Relaxed surfaces of MgTb2S4 (Fd-3m)

Miller indices refer to the conventional cell with roughly a = 11.2 Å. A slab's termination, or an adsorbate's site, needn't be the most stable one. Unless it was free, the lattice is the bulk crystal's, which may come from another functional.

A (100) slab (8 Mg, 32 S and 16 Tb atoms), relaxed in r2SCAN with the first 26 atoms held:
56
Lattice="7.9011 0 0 0 15.8022 0 0 0 26.5538" pbc="T T F"
S 3.951 0.066 11.834
S 3.951 3.885 11.834
S 3.951 7.967 11.834
S 3.951 11.786 11.834
S 0 0.066 11.927
Tb 1.975 1.975 11.88
Tb 5.926 1.975 11.88
S 0 3.885 11.927
S 0 7.967 11.927
Tb 1.975 9.876 11.88
Tb 5.926 9.876 11.88
S 0 11.786 11.927
Mg 3.951 5.926 13.277
Mg 3.951 13.827 13.277
S 1.909 1.975 14.627
S 5.992 1.975 14.627
S 1.909 9.876 14.627
S 5.992 9.876 14.627
Tb 0 0 14.674
Tb 0 3.951 14.674
S 1.909 5.926 14.72
S 5.992 5.926 14.72
Tb 0 7.901 14.674
Tb 0 11.852 14.674
S 1.909 13.827 14.72
S 5.992 13.827 14.72
S 1.882 13.829 8.911
S 6.02 13.829 8.911
S 2.12 5.928 9.004
S 5.781 5.928 9.004
S 2.069 10.054 9.14
S 5.833 10.054 9.14
S 2.068 1.802 9.151
S 5.833 1.802 9.151
Tb 3.951 3.998 9.205
Tb 3.951 7.859 9.203
Tb 3.951 11.96 9.23
Tb 3.951 15.694 9.232
Mg 0 12.04 9.45
Mg 0 15.605 9.456
Mg 0 5.93 10.332
Mg 3.951 9.875 16.228
Mg 2.199 1.976 17.086
Mg 5.703 1.976 17.09
Tb 2.045 5.874 17.338
Tb 5.856 5.874 17.338
Tb 2.046 13.875 17.336
Tb 5.855 13.874 17.336
S 0 0.137 17.409
S 0 3.803 17.418
S 0 7.532 17.41
S 0 12.212 17.399
S 3.951 7.701 17.533
S 3.951 12.047 17.536
S 3.951 0.136 17.657
S 3.951 3.81 17.659

A (310) slab (12 Mg, 48 S and 24 Tb atoms), relaxed in r2SCAN:
84
Lattice="11.1738 0 0 0 17.6674 0 0 0 26.0394" pbc="T T F"
S 7.858 6.686 7.578
S 3.176 7.336 7.663
S 11.128 0.761 8.416
Tb 5.729 7.706 8.362
S 5.13 0.921 8.612
S 0.139 9.835 8.748
S 5.495 10.351 8.74
Tb 2.397 1.041 8.836
Tb 2.75 9.734 8.836
Mg 2.073 5.796 9.129
S 8.261 3.357 9.495
S 8.397 12.474 9.453
Tb 5.655 3.344 9.579
S 2.837 3.555 9.573
S 2.65 12.345 9.645
Tb 11.06 12.342 9.713
Mg 5.063 12.614 9.812
Tb 8.451 5.91 9.985
Mg 9.85 1.644 10.201
S 5.613 6.05 10.411
S 0.01 6.175 10.351
S 5.687 14.905 10.426
S 11.115 14.883 10.426
Mg 7.248 10.62 10.504
Tb 8.485 14.91 10.535
S 8.396 8.602 11.123
Tb 5.506 17.569 11.058
Tb 11.119 8.764 11.169
S 8.258 17.533 11.178
S 2.738 0.001 11.255
S 2.721 8.871 11.342
S 5.484 2.495 12.071
Tb 2.743 2.545 12.247
Mg 4.195 7.005 12.169
S 11.143 11.333 12.168
S 5.488 11.608 12.161
Mg 1.308 15.849 12.198
S 0.004 2.578 12.26
Tb 2.681 11.568 12.316
S 8.389 5.338 12.842
S 2.689 5.219 12.948
Tb 11.084 5.162 12.92
S 8.276 14.215 13.092
Tb 5.497 14.272 13.12
S 2.802 14.097 13.198
Tb 8.268 7.866 13.723
Mg 6.895 3.585 13.842
S 5.591 16.856 13.78
Tb 8.33 16.89 13.793
S 11.075 7.826 13.878
S 5.557 8.101 13.872
Mg 9.782 12.429 13.871
S 11.071 16.939 13.969
S 8.308 10.563 14.698
S 8.325 1.766 14.785
S 2.671 1.901 14.861
Tb 5.532 10.67 14.87
S 2.809 10.832 14.916
Tb 11.093 1.865 14.981
Tb 2.899 4.524 15.505
Mg 1.661 8.814 15.536
S 0.1 4.529 15.614
S 5.528 4.551 15.613
S 0.026 13.384 15.629
S 5.597 13.259 15.688
Mg 4.263 0.123 15.838
Tb 2.864 13.524 16.054
Mg 10.65 6.82 16.228
Tb 5.473 7.092 16.327
S 8.237 7.089 16.394
S 8.424 15.879 16.466
Tb 0.068 16.09 16.461
S 2.674 16.077 16.544
S 2.81 6.96 16.586
Mg 7.66 13.638 16.91
Tb 7.984 0.726 17.203
Tb 8.337 9.7 17.204
S 11.082 9.083 17.3
S 5.726 9.599 17.291
S 10.717 0.845 17.427
S 5.541 1.006 17.623
Tb 0.142 11.729 17.678
S 8.763 12.099 18.376
S 2.271 12.748 18.462

A (100) slab (4 Mg, 16 S and 8 Tb atoms), relaxed in r2SCAN with the first 14 atoms held:
28
Lattice="7.9011 0 0 0 7.9011 0 0 0 25.2037" pbc="T T F"
Mg 1.975 0 10.483
S 4.017 3.951 11.834
S 7.835 3.951 11.834
S 4.017 0 11.927
S 7.835 0 11.927
Tb 5.926 1.975 11.88
Tb 5.926 5.926 11.88
Mg 1.975 3.951 13.277
S 5.926 1.909 14.627
S 5.926 5.992 14.627
Tb 0 0 14.674
Tb 3.951 0 14.674
S 1.975 1.909 14.72
S 1.975 5.992 14.72
S 1.975 2.014 8.971
S 5.926 2.257 8.974
S 5.926 5.645 8.974
S 1.975 5.887 8.971
Mg 5.926 0 9.291
Tb 0.181 3.951 9.256
Tb 3.77 3.951 9.256
Mg 5.926 3.951 16.387
S 0.154 0 17.277
S 3.797 0 17.277
Tb 1.975 2.014 17.379
Tb 1.975 5.887 17.379
S 0.127 3.951 17.563
S 3.824 3.951 17.563

A (311) slab (8 Mg, 32 S and 16 Tb atoms), relaxed in r2SCAN with the first 22 atoms held:
56
Lattice="7.9011 0 0 -3.9505 13.1025 0 0 0 28.8562" pbc="T T F"
Tb 1.975 2.978 11.943
Tb 0 9.529 11.943
Tb 3.951 9.529 11.943
Mg 5.926 0.596 12.365
S -1.975 11.276 12.715
S 0.066 4.745 12.828
S 3.885 4.745 12.828
S 1.975 11.236 12.8
Tb 1.975 6.551 13.628
S 0.066 8.358 14.428
S 3.885 8.358 14.428
S 5.926 1.826 14.541
S 1.975 1.866 14.456
Mg -1.975 12.507 14.891
Tb 0 3.573 15.313
Tb 3.951 3.573 15.313
Tb 1.975 10.125 15.313
Mg -1.975 7.742 15.734
S 1.975 5.32 16.084
S 5.926 5.281 16.169
S 0.066 11.891 16.197
S 3.885 11.891 16.197
S 3.98 7.257 7.5
S 5.925 0.773 7.644
S 1.954 0.8 7.903
Tb -2.292 8.791 8.606
Tb 4.009 2.337 8.684
Tb -0.085 2.351 8.716
Mg 1.865 11.793 8.773
S 5.893 4.158 9.312
S -0.165 10.553 9.298
S 1.982 4.097 9.398
Mg 2.914 6.346 9.374
S 3.97 10.7 9.409
Tb -1.964 12.498 10.166
S -2.019 7.77 11.005
S 3.902 1.144 11.053
S 0.062 1.157 11.07
S 1.981 7.792 11.145
Mg 5.959 5.222 11.498
Tb 5.872 0.543 17.087
S -0.131 2.437 17.77
S 4.039 2.476 17.808
S -1.903 9.005 17.82
S 2.072 9.028 17.831
Mg 1.95 1.422 18.434
Mg 2.136 6.574 18.379
Tb 5.922 4.319 18.649
Tb 4.061 10.847 18.622
Tb 0.043 10.739 18.955
S 2.091 12.422 19.403
S 0.107 5.721 19.495
S -1.958 12.474 19.502
S 4.164 6.002 19.673
Tb -1.591 7.596 20.049
S -0.497 9.547 21.182

A (210) slab (10 Mg, 40 S and 20 Tb atoms), relaxed in r2SCAN with the first 22 atoms held:
70
Lattice="11.1738 0 0 -5.5869 12.4927 0 0 0 27.9562" pbc="T T F"
Mg 6.984 3.123 12.083
S -0.047 7.475 12.645
Tb 0 1.249 12.708
S 8.427 1.187 12.729
S 2.747 1.312 12.687
Tb -2.793 7.496 12.708
S 5.634 7.516 12.771
Mg -1.397 11.868 13.333
S 0.047 3.727 13.895
S 2.84 10.057 13.936
Tb 2.793 3.748 13.957
S 5.54 3.769 14.02
S -2.84 9.932 13.978
Tb 5.587 9.994 13.957
Mg 1.397 8.12 14.582
S 5.54 12.472 15.144
Tb 8.38 0 15.206
S 2.84 6.184 15.227
Tb 5.587 6.246 15.206
S 8.334 6.309 15.186
S 5.634 0.021 15.269
Mg -1.397 4.372 15.831
S 3.129 3.347 7.529
S 8.065 3.912 7.578
Tb 5.444 4.198 8.054
Mg 9.081 2.18 8.874
S 5.69 6.584 8.946
S -2.612 12.439 8.874
S 2.532 12.483 8.907
Tb 8.365 6.153 9.057
S -0.153 6.275 9.065
Tb 5.539 0.242 9.342
Tb 2.627 2.485 9.894
S -0.08 2.496 10.234
S -2.618 8.667 10.2
S 2.754 8.824 10.162
Mg -3.631 10.83 10.24
S 5.444 2.661 10.26
Tb 0.159 8.564 10.301
Mg 4.129 6.916 10.807
Tb 2.838 11.188 11.322
S 2.741 4.874 11.423
Tb 0.038 4.977 11.42
S 8.425 5.029 11.45
S 0.049 11.156 11.411
S 5.561 11.254 11.539
Tb -2.692 8.747 16.375
S 8.403 2.444 16.466
S 2.835 2.593 16.507
S 5.665 8.674 16.486
S 0.02 8.896 16.491
Tb 5.589 2.505 16.571
Mg 1.271 0.706 17.188
S -2.773 11.237 17.537
Tb 2.58 5.102 17.618
S 5.4 5.047 17.685
S 2.733 11.298 17.691
S -0.066 5.098 17.798
Tb -0.027 11.386 17.876
Mg 4.018 9.392 18.454
Mg 6.048 7.173 18.733
Tb 8.773 1.178 18.751
S -2.722 7.591 18.821
Tb 0.035 7.613 18.802
S 6.04 1.293 18.93
S 2.668 7.38 18.977
S 0.077 0.752 19.251
Tb -3.17 10.042 19.82
S -0.512 9.947 20.125
S 5.591 9.021 20.235
